Relaxed surfaces of Cu2CdGeTe2S2 (C2)

Miller indices refer to the conventional cell with roughly a = 12.6 Å, b = 5.9 Å, c = 5.9 Å, beta = 116.3°. A slab's termination, or an adsorbate's site, needn't be the most stable one. Unless it was free, the lattice is the bulk crystal's, which may come from another functional.

A (100) slab (3 Cd, 6 Cu, 3 Ge, 6 S and 6 Te atoms), relaxed in r2SCAN with the first 12 atoms held:
24
Lattice="5.8306 0 0 0 5.8393 0 0 0 30.0167" pbc="T T F"
S 1.41 1.949 11.467
Te 4.539 4.652 11.595
Cu 5.825 0.735 12.81
Cu 2.91 3.037 12.806
Te 1.624 4.959 14.02
S 4.325 1.823 14.149
Ge 3.142 0.511 15.616
Cd 5.703 3.431 15.616
S 4.325 5.039 17.083
Te 1.624 1.903 17.211
Cu 5.825 0.288 18.421
Cu 2.91 3.825 18.426
Te 3.659 1.443 7.318
Cu 2.446 3.432 7.929
Cu 5.645 0.931 8.74
S 1.02 4.813 8.743
Cd 2.906 0.444 9.899
Ge 0.04 3.063 9.928
Te 4.54 2.2 19.598
S 1.405 4.909 19.737
Ge 0.263 3.544 21.243
Cd 2.874 0.586 21.324
S 1.518 2.33 22.537
Te 4.663 4.927 22.858

A (10-1) slab (8 Cd, 16 Cu, 8 Ge, 16 S and 16 Te atoms), relaxed in r2SCAN:
64
Lattice="11.2366 0 0 0 11.6613 0 0 0 26.0532" pbc="T T F"
Ge 6.619 3.681 7.666
S 7.356 7.199 8.229
Te 4.16 4.352 8.367
Cu 8.384 5.276 8.394
Te 3.372 10.584 8.379
Cu 8.551 0.403 8.526
S 10.128 10.633 8.45
S 6.793 1.581 8.586
Te 1.237 7.144 8.572
Cd 9.836 8.111 8.623
Te 1.808 1.229 8.715
S 10.109 4.025 8.837
Cu 8.317 2.902 9.796
Cd 5.507 6.172 9.964
Cd 5.279 0.032 10.06
Ge 0.052 5.455 10.125
Cu 3.005 2.917 10.243
Cu 2.477 8.829 10.169
Ge 0.049 11.574 10.15
Cu 7.732 8.001 10.251
S 1.561 4.344 11.417
Te 9.522 1.319 11.504
S 1.28 10.248 11.514
Te 7.024 4.286 11.643
Te 9.672 6.992 11.605
S 3.898 7.448 11.553
Te 6.98 10.02 11.591
S 4.068 1.547 11.758
Cu 2.706 5.854 12.697
Cu 2.706 11.623 12.677
Cd 11.127 3.152 12.939
Ge 5.338 8.544 12.986
Ge 5.544 2.714 13.067
Cd 10.992 8.983 13.115
Cu 8.176 0.023 13.357
Cu 8.176 5.793 13.376
S 6.815 7.378 14.295
Te 1.21 1.162 14.448
Te 3.858 10.116 14.41
S 6.985 1.618 14.5
Te 3.902 4.19 14.462
S 9.603 4.418 14.539
Te 1.36 7.149 14.549
S 9.321 10.174 14.636
Cu 3.15 2.17 15.802
Cu 7.878 8.748 15.81
Cu 8.405 2.998 15.884
Ge 10.833 5.743 15.903
Ge 10.83 11.286 15.929
Cd 5.603 5.862 15.993
Cd 5.375 0.341 16.089
Cu 2.565 8.732 16.258
S 0.773 9.856 17.217
Te 9.074 7.06 17.338
Cd 1.046 2.28 17.431
Te 9.645 1.313 17.481
Cu 2.331 6.233 17.527
S 4.089 7.411 17.467
S 0.754 4.802 17.603
Te 7.51 4.753 17.674
Te 6.722 10.183 17.686
Cu 2.498 11.107 17.659
S 3.526 1.368 17.824
Ge 4.264 9.511 18.388
